Relaxed structures: P63/mmc Hf(0001) on P63/mmc BN(0001)

7 cells of Hf(0001) on 12 of BN(0001), with [1-540] along [1-100]; the film is strained by +2.9% and +2.9% in the plane and −1.1% along its normal. The learned potential PET-MAD placed the film on the substrate, for up to three pairs of terminations. DFT then relaxed up to 6 Å on each side of the interface, with the rest of the substrate held and the rest of the film rigid, and the same atoms of each slab alone.

The interface (B72Hf35N72), relaxed in r2SCAN+rVV10:
179
Lattice="0 8.6682 0 -7.5069 -4.3341 0 0 0 43.2" pbc="T T F"
B -7.49 -2.889 7.149
N -7.49 -1.444 7.149
N -4.988 -1.444 7.149
B -6.239 -0.722 7.149
B -3.737 -0.722 7.149
N -6.239 0.723 7.149
N -3.737 0.723 7.149
N -1.235 0.723 7.149
B -7.49 1.445 7.149
B -4.988 1.445 7.149
B -2.486 1.445 7.149
N -7.49 2.89 7.149
N -4.988 2.89 7.149
N -2.486 2.89 7.149
B -6.239 3.612 7.149
B -3.737 3.612 7.149
B -1.234 3.612 7.149
N -6.239 5.057 7.149
N -3.737 5.057 7.149
N -1.235 5.057 7.149
B -4.988 5.779 7.149
B -2.486 5.779 7.149
N -2.486 7.224 7.149
B -1.234 7.946 7.149
B -5.014 -1.454 10.472
N -6.266 -0.732 10.472
N -3.763 -0.731 10.472
B -6.265 0.713 10.472
B -3.763 0.713 10.472
B -1.261 0.713 10.472
N -5.014 1.436 10.472
N -2.512 1.436 10.472
N -0.01 1.436 10.472
B -5.014 2.88 10.472
B -2.512 2.88 10.472
B -0.01 2.88 10.472
N -6.266 3.603 10.472
N -3.763 3.603 10.472
N -1.261 3.603 10.472
B -6.265 5.047 10.472
B -3.763 5.047 10.472
B -1.261 5.047 10.472
N -5.014 5.77 10.472
N -2.512 5.77 10.472
N -0.01 5.77 10.472
B -2.512 7.214 10.472
B -0.01 7.214 10.472
N -1.261 7.937 10.472
N -6.256 -3.612 13.841
B -5.005 -2.889 13.841
N -5.005 -1.445 13.841
N -2.502 -1.445 13.841
B -6.256 -0.722 13.841
B -3.753 -0.722 13.841
B -1.251 -0.722 13.841
N -6.256 0.722 13.841
N -3.753 0.722 13.841
N -1.251 0.722 13.841
B -5.005 1.445 13.841
B -2.502 1.445 13.841
B 0 1.445 13.841
N -5.005 2.889 13.841
N -2.502 2.889 13.841
N 0 2.889 13.841
B -6.256 3.612 13.841
B -3.753 3.612 13.841
B -1.251 3.612 13.841
N -3.753 5.056 13.841
N -1.251 5.056 13.841
B -2.502 5.779 13.841
B 0 5.779 13.841
N 0 7.223 13.841
B -6.256 -3.612 17.076
N -5.005 -2.889 17.076
B -5.005 -1.445 17.076
B -2.502 -1.445 17.076
N -6.256 -0.722 17.076
N -3.753 -0.722 17.076
N -1.251 -0.722 17.076
B -6.256 0.722 17.076
B -3.753 0.722 17.076
B -1.251 0.722 17.076
N -5.005 1.445 17.076
N -2.502 1.445 17.076
N 0 1.445 17.076
B -5.005 2.889 17.076
B -2.502 2.889 17.076
B 0 2.889 17.076
N -6.256 3.612 17.076
N -3.753 3.612 17.076
N -1.251 3.612 17.076
B -3.753 5.056 17.076
B -1.251 5.056 17.076
N -2.502 5.779 17.076
N 0 5.779 17.076
B 0 7.223 17.076
N -5.018 -1.447 20.348
N -2.516 -1.447 20.329
B -6.268 -0.725 20.333
B -3.768 -0.724 20.348
B -1.265 -0.722 20.336
N -6.269 0.721 20.326
N -1.264 0.721 20.347
B -5.017 1.445 20.346
B -2.514 1.442 20.345
N -5.018 2.888 20.347
N -2.515 2.888 20.324
N -0.012 2.888 20.327
B -3.768 3.61 20.334
B -1.264 3.608 20.304
N -3.767 5.054 20.332
N -1.265 5.055 20.287
B -2.518 5.777 20.308
B -0.012 5.779 20.306
N -0.014 7.222 20.331
N -6.269 -3.614 20.361
B -5.02 -2.891 20.354
N -3.766 0.721 20.356
B -0.012 1.442 20.351
B -6.268 3.612 20.353
B -1.265 5.048 23.158
N -1.26 3.62 23.311
N -0.034 5.767 23.331
B -6.277 0.704 23.426
B -2.522 2.888 23.419
N -2.5 5.756 23.351
B -0.005 2.89 23.519
B -2.505 7.215 23.464
N -6.259 -0.718 23.574
N -3.728 -0.725 23.635
N -1.285 -0.721 23.585
B -3.767 0.714 23.615
N -5.04 1.394 23.612
N -2.541 1.474 23.617
N -3.768 3.578 23.563
B -3.759 5.029 23.554
B -0.03 7.219 23.551
N -0.008 1.49 23.745
N -6.315 3.581 23.749
N -4.972 5.74 23.746
B -5 -1.465 23.938
B -5.034 2.862 23.925
B -1.27 0.739 23.951
B -6.266 5.049 24.1
Hf -1.27 5.089 25.66
Hf -2.18 -0.471 25.937
Hf -5.554 -0.013 25.894
Hf -3.478 2.703 25.906
Hf -0.175 1.794 26.054
Hf -6.468 3.296 26.065
Hf -4.617 5.768 26.065
Hf -3.752 0.754 28.311
Hf -7.015 1.29 28.284
Hf -1.634 3.322 28.283
Hf -2.572 6.305 28.29
Hf -5.909 -1.675 28.434
Hf -0.546 0.099 28.446
Hf -4.774 3.831 28.439
Hf -2.313 -0.489 30.835
Hf -5.531 0.13 30.835
Hf -0.169 1.987 30.835
Hf -3.386 2.607 30.835
Hf -6.603 3.226 30.835
Hf -1.241 5.083 30.835
Hf -4.458 5.702 30.835
Hf -5.89 -1.73 33.377
Hf -0.528 0.128 33.377
Hf -3.745 0.747 33.377
Hf -6.962 1.366 33.377
Hf -1.6 3.224 33.377
Hf -4.818 3.843 33.377
Hf -2.673 6.319 33.377
Hf -2.317 -0.491 35.756
Hf -5.534 0.128 35.756
Hf -0.172 1.986 35.756
Hf -3.389 2.605 35.756
Hf -6.606 3.224 35.756
Hf -1.244 5.082 35.756
Hf -4.461 5.701 35.756

The strained slab of P63/mmc Hf(0001) alone (Hf35), relaxed in r2SCAN+rVV10:
35
Lattice="0 8.6682 0 -7.5069 -4.3341 0 0 0 23.04" pbc="T T F"
Hf -2.344 -0.548 6.674
Hf -5.56 0.071 6.674
Hf -0.196 1.929 6.673
Hf -3.417 2.548 6.674
Hf -6.632 3.169 6.672
Hf -1.271 5.027 6.672
Hf -4.489 5.645 6.673
Hf -5.917 -1.767 9.007
Hf -0.556 0.09 9.005
Hf -3.773 0.709 9.006
Hf -6.991 1.329 9.005
Hf -1.627 3.186 9.004
Hf -4.846 3.805 9.005
Hf -2.701 6.28 9.006
Hf -2.331 -0.524 11.52
Hf -5.548 0.095 11.52
Hf -0.186 1.953 11.52
Hf -3.403 2.572 11.52
Hf -6.62 3.191 11.52
Hf -1.258 5.048 11.52
Hf -4.476 5.668 11.52
Hf -5.907 -1.764 14.063
Hf -0.545 0.093 14.063
Hf -3.763 0.712 14.063
Hf -6.98 1.331 14.063
Hf -1.618 3.189 14.063
Hf -4.835 3.808 14.063
Hf -2.69 6.285 14.063
Hf -2.334 -0.525 16.441
Hf -5.551 0.094 16.441
Hf -0.189 1.951 16.441
Hf -3.406 2.57 16.441
Hf -6.624 3.19 16.441
Hf -1.262 5.047 16.441
Hf -4.479 5.666 16.441
